Relaxed point defects in Na4Ag4GaAl7O16 (P3m1)

Each is one defect in a periodic cell, named by the atoms that it adds and removes. Nearby atoms may have rearranged, and its site needn't be the most stable one. Unless it was free, the lattice is the bulk crystal's, which may come from another functional.

Be in place of one Al atom (Ag12Al20BeGa3Na12O48, charge -1), loosely relaxed in r2SCAN:
96
Lattice="8.6613 5.0006 0 0 10.0012 0 0 0 11.4264" pbc="T T T"
Na 5.777 4.976 0.009
Na 1.465 7.509 0.009
Na 7.193 7.507 0.012
Na 5.738 10.021 0.033
Na 8.643 10.018 0.011
Na 2.938 10.032 0.066
Na 4.33 12.441 0.066
O 2.749 1.747 1.557
O 1.457 4.212 1.618
O 4.29 4.172 1.613
O 2.891 6.595 1.616
O 5.776 6.629 1.629
O 8.629 6.633 1.617
O 0.032 6.683 1.63
O 4.38 9.059 1.558
O 1.417 9.2 1.612
O 7.174 9.193 1.62
O 5.89 11.676 1.56
O 7.282 14.201 1.617
Al 1.487 0.862 2.602
Al 2.884 3.282 2.603
Al 1.451 5.836 2.636
Al 4.329 5.81 2.639
Al 7.22 5.828 2.635
Al 0.02 8.347 2.639
Ga 8.652 8.339 2.65
Ga 2.932 8.364 2.617
Al 5.74 8.352 2.609
Al 7.185 10.855 2.611
Ga 5.771 13.28 2.616
Be 4.361 10.815 3.064
O 1.472 2.485 3.629
O 2.888 4.972 3.597
O 5.778 5.015 3.607
O 1.431 7.491 3.609
O 4.378 7.451 3.623
O 7.152 7.485 3.611
O 0.025 10.014 3.597
O 5.729 10.027 3.591
O 2.946 10.082 3.592
O 8.644 10.064 3.611
O 4.29 12.41 3.592
O 7.285 12.486 3.624
Ag 0.006 0.004 5.702
Ag 1.442 2.503 5.721
Ag 4.327 2.499 5.704
Ag 2.885 4.994 5.702
Ag 5.776 4.994 5.711
Ag 1.447 7.5 5.712
Ag 4.334 7.49 5.719
Ag 7.208 7.499 5.713
Ag 2.885 10.005 5.705
Ag 5.779 9.999 5.705
Ag 8.657 10.01 5.714
Ag 7.228 12.501 5.72
O 1.439 2.502 7.833
O 4.331 2.5 7.827
O 2.885 5 7.827
O 5.773 4.999 7.83
O 8.659 5.001 7.827
O 1.442 7.5 7.831
O 4.328 7.499 7.833
O 7.217 7.501 7.831
O 2.886 9.999 7.829
O 5.774 10 7.829
O 8.66 10 7.832
O 7.216 12.502 7.834
Al 1.442 4.168 8.776
Al 4.33 4.161 8.779
Al 7.216 4.168 8.777
Al 2.885 6.667 8.776
Al 5.773 6.667 8.778
Al 8.659 6.667 8.776
Al 1.446 9.17 8.78
Al 4.328 9.168 8.783
Al 7.213 9.169 8.782
Al 2.887 11.667 8.783
Al 5.771 11.668 8.783
Al 8.66 11.668 8.78
O 1.443 0.834 9.774
O 2.886 3.332 9.774
O 5.774 3.333 9.779
O 1.442 5.833 9.779
O 4.329 5.827 9.774
O 7.216 5.834 9.778
O 0.004 8.337 9.775
O 2.886 8.333 9.779
O 5.772 8.333 9.776
O 8.654 8.337 9.78
O 4.329 10.834 9.772
O 7.216 10.835 9.776
Na 0.018 0.015 11.411
Na 1.402 2.524 11.411
Na 2.883 4.976 11.411
Na 4.332 7.458 11.416
Na 7.253 12.52 11.417

Be in place of one Al atom (Ag12Al20BeGa3Na12O48, charge +1), loosely relaxed in r2SCAN:
96
Lattice="8.6613 5.0006 0 0 10.0012 0 0 0 11.4264" pbc="T T T"
Na 2.898 10.066 0.01
Na 4.281 12.459 0.009
O 2.658 1.793 1.458
O 1.449 4.252 1.585
O 2.922 6.574 1.599
O 8.59 6.625 1.587
O 7.178 9.194 1.615
O 7.318 14.191 1.592
O 4.313 4.067 1.705
O 5.753 6.627 1.657
O 0.028 6.708 1.657
O 1.513 9.229 1.698
O 4.394 9.215 1.697
O 5.779 11.6 1.692
Al 1.431 0.95 2.532
Al 2.779 3.279 2.527
Ga 2.949 8.248 2.541
Ga 5.892 13.334 2.536
Al 1.458 5.817 2.644
Al 7.238 5.836 2.643
Ga 8.624 8.358 2.632
Be 4.725 10.628 2.607
Al 4.344 5.776 2.682
Al 5.792 8.31 2.678
Al 0.06 8.354 2.678
Al 7.256 10.834 2.678
O 1.397 2.532 3.589
O 2.904 4.934 3.588
O 5.791 4.978 3.615
O 0.02 5.077 3.622
O 1.474 7.5 3.616
O 4.362 7.464 3.632
O 7.161 7.451 3.621
O 0.057 10.021 3.587
O 5.852 9.961 3.621
O 7.269 12.497 3.632
O 3.084 10.616 3.691
O 3.893 11.916 3.66
Ag 1.417 2.516 5.703
Ag 0.003 5.018 5.728
Ag 2.892 4.979 5.709
Ag 5.776 4.977 5.733
Ag 1.464 7.51 5.734
Ag 4.326 7.497 5.745
Ag 7.204 7.489 5.728
Ag 0.016 10.007 5.708
Ag 5.786 9.993 5.728
Ag 4.321 12.47 5.735
Ag 7.219 12.508 5.744
Ag 2.894 10.021 5.76
O 1.442 2.503 7.813
O 4.335 2.506 7.85
O 2.887 5.01 7.822
O 5.767 4.999 7.837
O 8.655 4.999 7.822
O 1.444 7.51 7.839
O 4.323 7.507 7.843
O 7.206 7.503 7.824
O 5.767 10.007 7.835
O 8.655 10.013 7.824
O 7.211 12.508 7.841
O 2.886 9.995 7.859
Al 2.881 1.673 8.786
Al 1.439 4.174 8.758
Al 4.325 4.168 8.783
Al 7.213 4.171 8.782
Al 2.884 6.673 8.784
Al 5.769 6.671 8.777
Al 8.654 6.671 8.758
Al 1.441 9.174 8.787
Al 4.326 9.17 8.795
Al 7.212 9.173 8.773
Al 5.77 11.674 8.791
Al 8.658 11.674 8.777
O 1.432 0.844 9.768
O 2.875 3.341 9.768
O 5.77 3.338 9.804
O 1.439 5.837 9.773
O 4.329 5.833 9.786
O 7.214 5.839 9.772
O 0.001 8.339 9.786
O 2.883 8.338 9.808
O 5.771 8.338 9.785
O 8.645 8.346 9.756
O 4.332 10.837 9.789
O 7.214 10.838 9.783
Na 1.349 2.556 11.337
Na 2.892 4.974 11.377
Na 5.782 5.008 11.401
Na 1.443 7.492 11.404
Na 4.351 7.498 11.402
Na 7.196 7.5 11.404
Na 0.028 10.014 11.376
Na 5.769 10.007 11.404
Na 8.653 10.022 11.402
Na 7.234 12.488 11.399
